Relaxed structures: amorphous Si39Y30Mg19Ta12 oxynitride with 20% N

A learned potential made each cell by melting and quenching, and set its density. DFT then relaxed only the atoms.

A cell of the glass (Mg6N10O40Si12Ta4Y10), relaxed in r2SCAN:
82
Lattice="10.2043 0 0 0 10.2043 0 0 0 10.2043" pbc="T T T"
Mg 0.273 4.643 0.038
O 0.875 1.181 0.073
O 3.535 3.554 0.207
Si 2.924 7.386 0.342
O 9.241 9.523 0.556
Y 2.89 0.103 0.834
Si 10.112 0.565 1.23
Mg 7.984 5.82 1.322
O 2.253 6.265 1.293
O 9.781 6.654 1.294
O 6.817 9.766 1.343
O 3.753 8.352 1.372
Y 6.835 1.935 1.844
O 9.127 1.644 1.905
O 0.822 4.168 1.926
O 7.518 4.08 2.163
O 0.971 10.005 2.263
O 3.598 1.314 2.431
Y 3.157 3.582 2.532
Ta 0.762 6.049 2.67
O 4.514 5.463 2.771
O 7.017 6.57 2.849
Mg 3.801 7.339 3.07
O 5.354 3.048 3.181
Mg 9.652 3.196 3.175
Ta 6.156 4.824 3.391
Y 7.137 8.642 3.544
N 1.607 7.662 3.697
Si 0.998 9.294 3.812
O 6.85 0.746 3.929
O 9.642 5.46 3.913
O 2.219 5.281 4.069
O 9.565 9.181 4.143
Y 4.496 0.731 4.374
O 0.76 2.573 4.442
N 5.058 8.457 4.352
O 8.102 3.035 4.575
N 1.871 0.035 4.94
Si 7.421 1.685 5.208
O 3.274 2.412 5.188
Si 1.748 1.727 5.344
O 6.196 4.874 5.269
Ta 1.809 6.501 5.525
Y 8.625 4.812 5.801
O 5.986 1.969 6.002
Si 4.724 8.268 5.995
N 8.555 0.919 6.193
Mg 4.627 3.584 6.18
O 0.466 7.631 6.157
O 3.12 7.786 6.16
Ta 9.257 9.298 6.159
N 7.66 8.309 6.26
O 0.688 5.033 6.456
O 4.577 9.805 6.613
O 1.532 1.6 7.012
N 5.407 7.235 7.247
N 3.148 5.3 7.256
Y 2.226 9.597 7.377
O 7.837 6.025 7.614
O 8.067 3.51 7.677
Si 7.074 7.543 7.665
N 10.15 9.572 7.849
Si 1.548 4.937 7.868
O 4.345 2.824 8.043
Y 5.597 0.977 8.074
Y 9.529 1.584 8.109
Si 4.501 6.051 8.132
Si 7.464 4.72 8.603
Mg 2.513 2.269 8.743
O 1.073 3.585 8.689
N 5.714 4.893 8.831
O 0.921 6.022 8.907
O 3.486 0.515 8.974
O 7.595 0.64 9.188
N 7.529 8.097 9.233
Y 9.991 7.823 9.335
Si 4.861 3.507 9.481
O 3.907 6.741 9.465
O 1.909 8.443 9.796
O 8.433 4.848 9.891
O 5.908 2.43 10.074
Si 7.639 9.52 10.153

A cell of the glass (Mg6N10O40Si12Ta4Y10), relaxed in r2SCAN:
82
Lattice="10.2043 0 0 0 10.2043 0 0 0 10.2043" pbc="T T T"
N 4.218 4.978 0.423
O 6.345 6.785 0.436
O 9.363 8.646 0.543
N 10.088 1.404 0.553
O 7.673 0.357 0.742
N 1.609 3.668 0.802
Ta 3.307 10.102 0.899
O 1.056 6.611 1.115
Si 9.192 10.189 1.149
O 6.734 2.888 1.316
Ta 2.419 5.273 1.34
O 5.022 9.415 1.323
O 4.109 1.652 1.438
Mg 6.009 0.949 1.566
Si 0.448 2.702 1.605
Y 7.525 4.921 1.739
Mg 5.498 7.72 2.128
O 2.148 9.89 2.202
O 9.302 3.485 2.264
O 9.431 10.04 2.721
O 7.371 7.101 2.769
Y 9.816 7.681 2.798
O 4.001 6.783 2.868
O 1.076 2.157 3.01
N 2.506 4.706 3.212
Y 4.415 3.125 3.26
Mg 7.698 2.481 3.412
O 6.073 1.279 3.553
O 6.529 4.183 3.618
Mg 0.904 0.32 3.664
Y 0.447 4.029 4.145
Si 3.403 5.915 4.095
O 9.694 5.908 4.105
O 1.072 8.482 4.084
O 5.885 8.746 4.091
Si 7.091 7.639 4.33
O 3.791 1.678 4.759
O 8.46 8.352 4.807
Ta 5.051 0.175 4.879
O 8.837 2.829 5.013
N 4.432 4.882 5.033
Si 6.124 4.883 5.117
O 2.527 6.662 5.263
N 6.869 6.357 5.4
O 3.591 9.357 5.45
N 1.065 0.353 5.818
Ta 1.698 8.767 5.808
Y 9.044 6.623 6.094
O 6.636 3.689 6.162
O 1.25 3.969 6.199
Si 8.127 3.084 6.45
O 5.849 0.537 6.501
Y 2.405 2.055 6.539
O 0.101 8.182 6.891
Mg 9.474 0.044 7.027
Y 3.205 5.516 7.056
O 8.212 1.77 7.393
N 8.925 4.405 7.354
O 2.485 8.023 7.597
O 3.575 3.451 7.734
Si 0.466 4.08 7.696
Si 5.968 0.18 8.119
O 1.088 5.502 8.231
N 0.73 2.541 8.271
O 7.281 9.502 8.334
O 4.571 9.577 8.433
N 4.558 6.768 8.49
O 8.563 6.754 8.646
Si 3.737 8.197 8.617
Si 8.122 5.192 8.723
O 0.308 10.046 8.712
O 6.484 4.917 8.865
O 5.821 1.507 9.069
Y 0.655 7.713 9.136
Si 0.847 1.249 9.301
O 2.471 1.045 9.643
Y 7.884 2.245 9.694
Y 3.943 2.895 9.735
Si 5.333 5.887 9.671
Mg 7.596 8.19 9.718
O 8.645 4.421 10.043
O 2.853 8.476 10.002

A cell of the glass (Mg6N9O40Si12Ta4Y9), relaxed in r2SCAN:
80
Lattice="10.1087 0 0 0 10.1087 0 0 0 10.1087" pbc="T T T"
Y 8.39 3.278 0.35
N 0.315 9.819 0.332
O 4.739 2.18 0.855
O 1.13 4.562 1.001
O 7.832 1.109 1.059
Si 3.349 1.501 1.34
O 8.235 5.281 1.291
Ta 8.856 9.549 1.31
Mg 5.852 0.518 1.362
O 6.894 8.673 1.431
Y 6.056 5.826 1.51
O 9.379 7.571 1.71
O 3.872 0.067 1.928
O 2.206 2.325 2.107
O 4.431 4.743 2.339
O 9.484 2.897 2.36
Si 8.785 6.224 2.504
O 4.44 7.629 2.596
Ta 1.004 3.729 2.725
O 1.888 8.637 2.716
O 6.579 3.428 2.823
Si 3.427 8.935 2.934
O 9.183 9.967 3.13
O 7.389 6.606 3.287
O 6.241 0.496 3.387
Si 5.087 3.658 3.393
N 10.007 5.439 3.384
Y 7.932 1.79 3.485
Mg 3.746 6.094 3.725
O 4.164 2.355 3.848
O 2.22 4.856 3.841
Y 6.275 8.466 3.907
Mg 0.584 9.018 4.072
N 3.942 9.378 4.512
O 1.259 2.757 4.736
N 4.777 4.473 4.885
O 2.382 7.183 4.975
Ta 0.725 5.975 5.064
O 9.797 7.522 5.189
Ta 3.069 3.592 5.334
Y 5.188 0.951 5.431
O 4.942 7.164 5.436
O 7.266 2.297 5.489
Si 3.619 8.124 5.619
O 6.798 9.327 5.832
O 0.93 9.907 5.823
Mg 5.884 5.594 6.069
O 9.68 4.892 6.18
O 2.206 4.952 6.384
Y 0.545 1.911 6.699
O 3.451 2.313 6.678
Y 8.455 8.694 7.026
O 8.718 0.878 7.147
Si 7.559 2.034 7.055
N 3.172 8.632 7.159
Si 1.566 9.18 7.167
N 7.479 5.896 7.503
Si 8.884 4.918 7.609
O 6.11 1.797 7.711
O 8.357 3.308 7.76
O 4.899 5.123 7.813
O 0.468 8.161 7.814
O 1.429 0.455 8.082
Mg 2.979 5.706 8.076
Si 6.237 5.627 8.668
Y 4.515 2.882 8.825
N 9.985 5.121 8.902
O 2.575 4.008 8.996
Mg 3.994 8.328 9.062
O 8.036 8.695 9.28
N 0.336 2.451 9.426
Si 1.04 4.002 9.533
O 2.607 7.03 9.471
Si 1.099 0.954 9.634
N 5.807 6.973 9.602
O 6.383 4.324 9.707
O 5.42 9.587 9.66
Y 0.604 7.263 9.883
Si 6.549 8.458 9.917
O 2.699 1.139 9.992

A cell of the glass (Mg6N10O40Si12Ta4Y10), relaxed in r2SCAN:
82
Lattice="10.2043 0 0 0 10.2043 0 0 0 10.2043" pbc="T T T"
O 6.45 5.047 0.142
N 4.983 7.546 0.144
Y 5.061 3.269 0.344
O 7.633 7.501 0.287
O 2.488 1.804 0.372
O 10.082 5.191 0.425
Y 8.229 3.824 0.676
O 10.201 2.221 0.789
Si 1.378 8.41 0.791
O 2.801 9.205 0.932
O 5.165 0.727 0.974
O 7.765 0.335 1.193
N 1.939 6.839 1.221
Si 1.508 2.498 1.506
Si 0.922 5.468 1.669
Ta 3.878 7.217 1.653
Si 6.481 1.105 1.907
N 6.799 2.751 2.012
N 1.89 4.097 1.989
Mg 8.662 7.334 1.986
O 0.309 8.733 1.962
O 4.423 5.462 2.133
Y 9.608 0.428 2.421
O 3.953 2.51 2.636
O 7.8 5.462 2.626
O 1.342 1.559 2.882
N 0.057 6.111 3.036
Y 3.721 0.288 3.18
O 8.144 8.745 3.238
N 4.174 8.187 3.313
Ta 3.618 4.141 3.389
N 6.165 0.552 3.529
Mg 1.332 7.578 3.653
Si 8.999 5.27 3.798
Mg 6.346 5.843 3.964
O 9.211 3.658 4.052
Si 7.467 9.863 4.178
Y 7.085 2.706 4.316
O 5.305 4.186 4.303
O 1.853 9.357 4.406
N 2.87 6.147 4.531
N 8.761 0.836 4.565
Mg 0.592 2.509 4.635
O 2.358 3.608 4.844
Si 4.026 7.41 4.867
O 8.15 5.911 5.058
O 5.509 6.938 5.358
O 3.772 0.817 5.546
Si 2.212 5.058 5.666
O 7.333 9.33 5.707
O 0.886 1.158 6.14
O 0.717 5.149 6.166
O 3.445 8.226 6.222
Ta 2.322 10.02 6.153
Ta 9.065 0.176 6.534
O 6.733 2.401 6.686
Y 7.51 7.329 6.668
O 3.311 4.955 6.934
O 0.398 9.039 6.899
Mg 5.058 1.311 7.169
N 9.048 1.593 7.767
O 8.194 9.271 7.896
Si 7.702 2.642 8.005
O 9.361 7.015 7.971
O 2.478 0.09 8.108
Y 3.937 6.993 8.192
Si 0.412 8.003 8.19
O 4.189 2.648 8.348
Si 3.241 3.942 8.262
Y 0.106 5.095 8.272
O 6.218 6.737 8.292
O 1.702 7.032 8.282
O 1.676 3.492 8.366
O 8.414 4.079 8.361
O 5.165 10.018 8.435
Y 0.958 1.497 8.811
O 6.893 2.337 9.395
O 3.767 4.956 9.4
O 0.526 8.843 9.629
Y 6.862 9.588 9.592
Mg 3.74 0.256 9.768
Si 6.393 6.609 9.939
